Relaxed structures: Fm-3m TiC(100) on R-3m Bi4Se3(0001)

5 cells of TiC(100) on 3 of Bi4Se3(0001), with [001] along [1-210]; the film is strained by +2.7% and −1.2% in the plane and −0.1% along its normal. The learned potential PET-MAD placed the film on the substrate, for up to three pairs of terminations. DFT then relaxed up to 6 Å on each side of the interface, with the rest of the substrate held and the rest of the film rigid, and the same atoms of each slab alone.

The interface (12 Bi, 30 C, 9 Se and 30 Ti atoms), relaxed in r2SCAN+rVV10:
81
Lattice="4.2748 0 0 -2.1374 11.1063 0 0 0 38.4" pbc="T T F"
Se 0.002 0.004 6.876
Se 2.139 3.707 6.876
Se 0.002 7.409 6.876
Bi 0.003 2.473 8.338
Bi 2.14 6.175 8.338
Bi 0.003 9.877 8.338
Se 2.14 1.237 10.235
Se 0.002 4.939 10.235
Se 2.14 8.642 10.235
Bi 0 0 12.056
Bi 2.137 3.702 12.056
Bi 0 7.404 12.056
Se 0.002 2.466 13.573
Se 2.139 6.152 13.582
Se 0.001 9.895 13.571
Bi 2.148 8.635 15.952
Bi 0.018 4.934 16.2
Bi 2.14 1.282 16.296
Bi 0.012 7.488 17.736
Bi 2.142 10.977 17.835
Bi 2.154 3.786 18.064
C 2.129 3.708 20.727
C 2.13 8.151 20.74
C -0.005 10.381 20.74
C -0.008 1.5 20.764
Ti 2.131 1.479 20.846
C -0.007 5.929 20.763
Ti 2.13 5.949 20.848
Ti -0.006 8.154 20.822
Ti 2.13 10.38 20.829
Ti -0.007 3.709 20.851
Ti -0.007 1.488 22.935
C 2.13 1.494 22.904
C -0.007 3.713 22.904
Ti -0.007 5.941 22.934
C 2.13 5.934 22.903
C -0.007 8.159 22.904
Ti 2.13 8.165 22.933
Ti -0.007 10.37 22.934
C 2.13 10.375 22.908
Ti 2.13 3.714 22.955
C -0.007 1.492 25.066
Ti 2.131 1.488 25.076
Ti -0.007 3.715 25.078
C 2.13 3.715 25.055
C -0.007 5.938 25.065
Ti 2.131 5.942 25.076
Ti -0.007 8.156 25.075
C 2.13 8.156 25.061
C -0.006 10.38 25.062
Ti 2.13 10.379 25.076
Ti -0.007 1.495 27.223
C 2.13 1.493 27.23
C -0.007 3.714 27.23
Ti 2.13 3.716 27.223
Ti -0.007 5.937 27.223
C 2.13 5.936 27.23
C -0.007 8.157 27.23
Ti 2.13 8.158 27.223
Ti -0.007 10.38 27.223
C 2.13 10.378 27.23
C -0.008 1.492 29.378
Ti 2.13 1.495 29.362
Ti -0.008 3.716 29.362
C 2.129 3.714 29.378
C -0.008 5.935 29.378
Ti 2.13 5.937 29.362
Ti -0.008 8.158 29.362
C 2.129 8.156 29.378
C -0.008 10.377 29.378
Ti 2.129 10.38 29.362
Ti -0.007 1.492 31.445
Ti 2.13 3.714 31.445
Ti -0.007 5.935 31.445
Ti 2.13 8.156 31.445
Ti -0.007 10.377 31.445
C 2.13 1.494 31.542
C -0.007 3.715 31.542
C 2.13 5.936 31.542
C -0.007 8.158 31.542
C 2.13 10.379 31.542

The strained slab of Fm-3m TiC(100) alone (30 C and 30 Ti atoms), relaxed in r2SCAN+rVV10:
60
Lattice="4.2748 0 0 -2.1374 11.1063 0 0 0 24" pbc="T T F"
C -0.006 1.506 6.601
C 2.132 3.728 6.601
C -0.006 5.949 6.601
C 2.132 8.17 6.601
C -0.006 10.391 6.601
Ti 2.132 1.506 6.697
Ti -0.006 3.727 6.697
Ti 2.132 5.948 6.697
Ti -0.006 8.17 6.697
Ti 2.132 10.391 6.697
Ti -0.006 1.506 8.789
C 2.132 1.506 8.76
C -0.006 3.727 8.76
Ti 2.132 3.727 8.789
Ti -0.006 5.948 8.789
C 2.132 5.948 8.76
C -0.006 8.17 8.76
Ti 2.132 8.17 8.789
Ti -0.006 10.391 8.789
C 2.132 10.391 8.76
C -0.006 1.506 10.913
Ti 2.132 1.506 10.928
Ti -0.006 3.727 10.928
C 2.132 3.727 10.913
C -0.006 5.948 10.913
Ti 2.132 5.948 10.928
Ti -0.006 8.17 10.928
C 2.132 8.17 10.913
C -0.006 10.391 10.913
Ti 2.132 10.391 10.928
Ti -0.006 1.507 13.075
C 2.132 1.505 13.083
C -0.005 3.726 13.083
Ti 2.132 3.728 13.075
Ti -0.006 5.949 13.075
C 2.132 5.948 13.083
C -0.005 8.169 13.083
Ti 2.132 8.17 13.075
Ti -0.006 10.392 13.075
C 2.132 10.39 13.083
C -0.006 1.505 15.23
Ti 2.131 1.507 15.215
Ti -0.006 3.728 15.215
C 2.131 3.726 15.23
C -0.006 5.947 15.23
Ti 2.131 5.949 15.215
Ti -0.006 8.171 15.215
C 2.131 8.168 15.23
C -0.006 10.39 15.23
Ti 2.131 10.392 15.215
Ti -0.006 1.505 17.298
Ti 2.132 3.726 17.298
Ti -0.006 5.947 17.298
Ti 2.132 8.168 17.298
Ti -0.006 10.39 17.298
C 2.132 1.506 17.395
C -0.005 3.727 17.395
C 2.132 5.948 17.395
C -0.005 8.17 17.395
C 2.132 10.391 17.395

The interface (12 Bi, 30 C, 9 Se and 30 Ti atoms), relaxed in r2SCAN+rVV10:
81
Lattice="4.2748 0 0 -2.1374 11.1063 0 0 0 38.4" pbc="T T F"
Bi 2.138 1.234 6.908
Bi 0 4.936 6.908
Bi 2.138 8.638 6.908
Bi 0.002 0 8.656
Bi 2.139 3.702 8.656
Bi 0.002 7.404 8.656
Se 0.001 2.469 11.252
Se 2.139 6.171 11.252
Se 0.001 9.874 11.252
Bi 2.137 1.234 12.753
Bi 0 4.936 12.753
Bi 2.137 8.638 12.753
Se 2.235 3.664 14.59
Se -0.045 7.424 14.578
Se 2.101 11.098 14.639
Bi -0.028 2.486 16.448
Bi 2.091 6.189 16.426
Bi 0.089 9.866 16.472
Se -0.094 5 17.931
Se 2.308 1.226 17.975
Se 2.086 8.561 17.974
C 1.392 5.558 20.741
C -0.749 7.778 20.745
C 1.316 1.11 20.779
Ti 3.476 1.114 20.821
Ti 1.356 3.33 20.846
C 3.49 3.323 20.759
Ti -0.761 5.548 20.793
Ti 1.372 7.789 20.797
Ti -0.786 10.005 20.85
C 1.344 10.017 20.765
Ti 1.354 1.114 22.937
C 3.486 1.115 22.907
C 1.358 3.338 22.898
Ti 3.496 3.338 22.927
C -0.769 5.559 22.89
Ti 1.364 5.564 22.916
Ti -0.774 7.77 22.916
C 1.367 7.776 22.89
C -0.782 9.998 22.901
Ti 1.357 9.999 22.93
C 1.356 1.115 25.058
Ti 3.496 1.115 25.063
Ti 1.36 3.34 25.068
C 3.496 3.339 25.056
Ti -0.776 5.557 25.06
C 1.364 5.557 25.051
C -0.775 7.778 25.052
Ti 1.361 7.778 25.06
Ti -0.778 9.995 25.068
C 1.358 9.996 25.056
Ti 1.36 1.115 27.214
C 3.498 1.114 27.221
C 1.36 3.335 27.221
Ti 3.497 3.336 27.214
C -0.777 5.556 27.221
Ti 1.36 5.558 27.214
Ti -0.778 7.779 27.214
C 1.36 7.777 27.221
C -0.777 9.999 27.221
Ti 1.36 10 27.214
C 1.359 1.113 29.369
Ti 3.496 1.115 29.354
Ti 1.359 3.337 29.354
C 3.496 3.334 29.369
Ti -0.778 5.558 29.354
C 1.359 5.556 29.369
C -0.778 7.777 29.369
Ti 1.359 7.779 29.354
Ti -0.778 10 29.354
C 1.359 9.998 29.369
Ti 1.36 1.113 31.436
Ti 3.497 3.334 31.436
Ti 1.36 5.556 31.436
Ti -0.778 7.777 31.436
Ti 1.36 9.998 31.436
C 3.498 1.114 31.533
C 1.36 3.336 31.533
C -0.777 5.557 31.533
C 1.36 7.778 31.533
C -0.777 9.999 31.533
